Relaxed surfaces of BaMnS2O8 (P321)

Miller indices refer to the conventional cell with roughly a = 5.3 Å, c = 7.7 Å. A slab's termination, or an adsorbate's site, needn't be the most stable one. Unless it was free, the lattice is the bulk crystal's, which may come from another functional.

A (10-12) slab (4 Ba, 4 Mn, 32 O and 8 S atoms, net moment 20 μB), relaxed in r2SCAN+U with the first 22 atoms held:
48
Lattice="5.1062 0 0 0 11.6959 0 0 0 27.6656" pbc="T T F"
O 0.345 2.24 11.615
O 1.005 9.544 11.627
S 0 8.499 11.915
O 3.756 9.092 12.018
Ba 0 5.008 12.386
Mn 2.553 10.856 12.386
O 3.756 0.925 12.754
S 0 1.517 12.857
O 1.005 0.472 13.145
O 0.345 7.776 13.157
O 2.553 4.185 13.687
O 0 2.487 13.978
O 3.558 6.2 14.52
O 2.898 10.592 14.509
S 2.553 5.155 14.808
O 1.203 5.748 14.912
Ba 2.553 1.664 15.28
Mn 0 7.512 15.28
O 1.203 9.277 15.648
S 2.553 9.869 15.751
O 3.558 8.824 16.039
O 2.898 4.432 16.05
O 2.601 10.663 8.095
O 3.667 1.089 8.699
O 2.783 5.804 8.705
S 2.654 0.078 9.057
O 1.337 0.729 9.181
Mn 0.043 2.325 9.517
O 1.393 4.041 9.642
Ba 2.576 8.348 9.598
S 2.602 4.868 9.824
O 3.794 3.998 10.01
O 3.022 11.14 10.371
O 5.1 7.558 10.759
O 2.454 5.68 11.08
O 5.007 0.992 16.586
O 2.547 10.81 16.907
O 0.469 7.228 17.295
O 1.241 2.675 17.656
S 0.049 1.805 17.842
O 3.946 2.632 18.024
Mn 2.596 4.347 18.148
Ba 0.023 10.02 18.068
O 3.89 5.943 18.485
S 0.101 6.594 18.608
O 0.23 0.869 18.961
O 1.114 5.584 18.967
O 0.048 7.705 19.571

A (01-12) slab (4 Ba, 4 Mn, 32 O and 8 S atoms, net moment 20 μB), relaxed in r2SCAN+U with the first 20 atoms held:
48
Lattice="5.1062 0 0 0 11.6959 0 0 0 27.4533" pbc="T T F"
O 0 1.938 11.652
S 0 5.72 11.786
O 0.345 11.331 12.236
Ba 2.553 3.344 12.28
O 0.345 7.053 12.324
Mn 0 9.192 12.28
S 0 0.968 12.773
O 0 4.75 12.908
O 3.756 0.951 13.374
O 3.558 8.629 13.687
O 1.005 1.403 13.766
O 1.203 9.081 14.079
O 2.553 5.282 14.546
S 2.553 9.064 14.68
O 2.898 2.979 15.13
Mn 2.553 0.84 15.173
Ba 0 6.688 15.173
O 2.898 10.397 15.217
S 2.553 4.311 15.667
O 2.553 8.094 15.801
O 3.52 1.956 7.882
O 1.171 2.445 8.323
S 2.543 2.495 8.817
O 2.724 10.268 8.879
O 2.906 3.919 9.19
O 2.557 7.858 9.156
Ba 5.058 0.271 9.359
Mn 2.554 5.882 9.516
S 2.457 9.191 9.843
O 2.626 1.693 10.095
O 1.069 9.347 10.359
O 0.963 5.285 10.753
O 3.416 9.249 10.955
O 3.74 5.747 11.217
O 1.187 4.285 16.236
O 0.863 0.782 16.498
O 3.516 4.747 16.7
O 3.623 0.685 17.094
O 0.073 8.338 17.358
S 5.011 0.84 17.61
Mn 0.001 4.149 17.937
Ba 2.505 9.761 18.094
O 0.004 2.174 18.297
O 0.353 6.113 18.263
S 5.097 7.537 18.636
O 0.171 11.46 18.574
O 3.724 7.587 19.13
O 0.967 8.076 19.572

A (01-11) slab (6 Ba, 6 Mn, 48 O and 12 S atoms, net moment 30 μB), relaxed in r2SCAN+U with the first 26 atoms held:
72
Lattice="9.2005 0 0 2.8339 9.8113 0 0 0 27.2867" pbc="T T F"
Mn 6.017 0.919 11.729
Mn 7.434 5.825 11.729
O 7.877 0.023 12.388
O 9.294 4.928 12.388
O 2.463 4.603 12.59
O 3.88 9.509 12.59
O 5.493 2.683 12.875
O 6.91 7.588 12.875
S 9.014 0.054 13.332
S 10.431 4.96 13.332
O 6.434 4.862 13.393
O 7.851 9.767 13.393
Ba 2.834 1.839 13.643
Ba 4.251 6.745 13.643
O 9.184 1.41 13.894
O 10.601 6.316 13.894
S 5.855 3.624 13.955
S 7.272 8.529 13.955
O 10.235 3.971 14.412
O 11.652 8.876 14.412
O 4.621 3.98 14.697
O 6.038 8.886 14.697
O 6.8 2.991 14.899
O 8.217 7.897 14.899
Mn 8.851 2.758 15.558
Mn 10.268 7.664 15.558
O 6.571 3.06 8.555
O 7.944 7.907 8.596
O 10.357 7.643 8.8
O 2.517 0.99 8.93
O 8.966 2.759 8.98
O 3.929 5.865 9.103
Mn 6.492 9.092 9.274
S 7.618 3.129 9.527
S 9.125 7.968 9.511
O 4.763 8.096 9.561
O 3.564 3.074 9.682
Ba 9.118 0.157 9.886
Ba 1.443 4.878 9.879
O 9.192 9.364 10.037
S 2.977 1.83 10.095
O 7.791 4.498 10.114
S 4.305 6.773 10.16
O 8.922 7.026 10.631
O 7.386 2.153 10.664
O 3.969 0.909 10.801
O 1.832 2.039 11.006
O 5.4 6.27 11.022
O 3.143 7.097 11.025
O 2.931 6.872 16.242
O 4.005 1.42 16.297
O 1.605 1.74 16.345
O 5.294 6.504 16.31
O 8.305 4.407 16.736
O 9.589 9.383 16.792
O 8.229 1.458 17.144
S 2.891 1.876 17.144
O 9.239 6.625 17.118
S 4.1 6.855 17.141
Ba 5.677 3.916 17.436
Ba 7.114 8.397 17.398
O 3.081 3.219 17.635
O 4.351 8.254 17.643
S 7.249 0.521 17.815
S 8.711 5.401 17.806
Mn 0.742 0.306 17.964
O 3.979 5.936 18.248
O 2.706 0.896 18.281
O 6.14 1.25 18.405
O 7.413 5.833 18.424
O 9.634 4.829 18.734
O 10.919 9.624 18.815

A (10-11) slab (6 Ba, 6 Mn, 48 O and 12 S atoms, net moment 30 μB), relaxed in r2SCAN+U with the first 30 atoms held:
72
Lattice="9.2005 0 0 -2.8339 9.8113 0 0 0 27.2867" pbc="T T F"
O 0.017 2.303 11.551
O -1.4 7.208 11.551
Ba 6.367 1.839 11.729
Ba 4.95 6.745 11.729
O 3.708 0.711 11.907
O 2.291 5.617 11.907
O 5.32 4.194 13.228
O 3.903 9.1 13.228
S 3.346 0.966 13.317
S 1.929 5.872 13.317
O 2.401 2.099 13.413
O 7.69 3.833 13.355
O 0.984 7.004 13.413
O 6.273 8.739 13.355
Mn 0.349 2.758 13.643
Mn -1.068 7.664 13.643
O 8.166 1.106 13.873
O 1.35 4.659 13.931
O 6.749 6.012 13.873
O -0.067 9.565 13.931
S 6.553 4.55 13.97
S 5.137 9.456 13.97
O 4.579 1.323 14.059
O 3.162 6.228 14.059
O 6.383 4.142 15.38
O 4.966 9.047 15.38
Ba 3.533 3.678 15.558
Ba 2.116 8.583 15.558
O 0.874 2.55 15.736
O -0.543 7.456 15.736
O 3.589 8.713 8.028
O 4.893 3.631 8.149
Ba 6.07 9.601 8.329
O 5.049 0.301 9.446
O 8.114 2.19 9.434
O 6.679 7.304 9.443
S 3.104 8.924 9.396
O 1.221 1.674 9.51
S 4.587 4.016 9.499
O 3.661 5.215 9.53
O -0.189 6.626 9.523
O 0.539 3.964 9.851
Mn 1.687 5.72 9.904
O -0.845 8.931 9.874
Mn 3.142 0.99 9.955
O 2.434 7.748 9.958
S 0.171 2.58 10.098
S -1.207 7.495 10.105
O 3.895 2.891 10.241
O 5.758 4.376 10.332
O 4.297 9.236 10.266
O 2.788 6.058 16.923
O 4.153 1.261 17.019
S 0.531 2.635 17.181
O 5.169 5.937 17.175
S -0.781 7.573 17.197
O 6.516 0.94 17.306
O -0.584 3.534 17.422
Mn 6.823 4.686 17.358
Mn 5.343 9.379 17.371
O -1.885 8.538 17.497
O 0.185 1.263 17.699
O 5.495 3.087 17.819
O -1.082 6.274 17.791
S 3.903 6.433 17.826
O 3.956 7.954 17.793
O 0.438 8.164 17.801
S 5.344 1.617 17.878
O 1.761 3.018 17.902
Ba 2.479 0.609 18.959
O 5.051 1.181 19.248
O 3.777 5.956 19.173
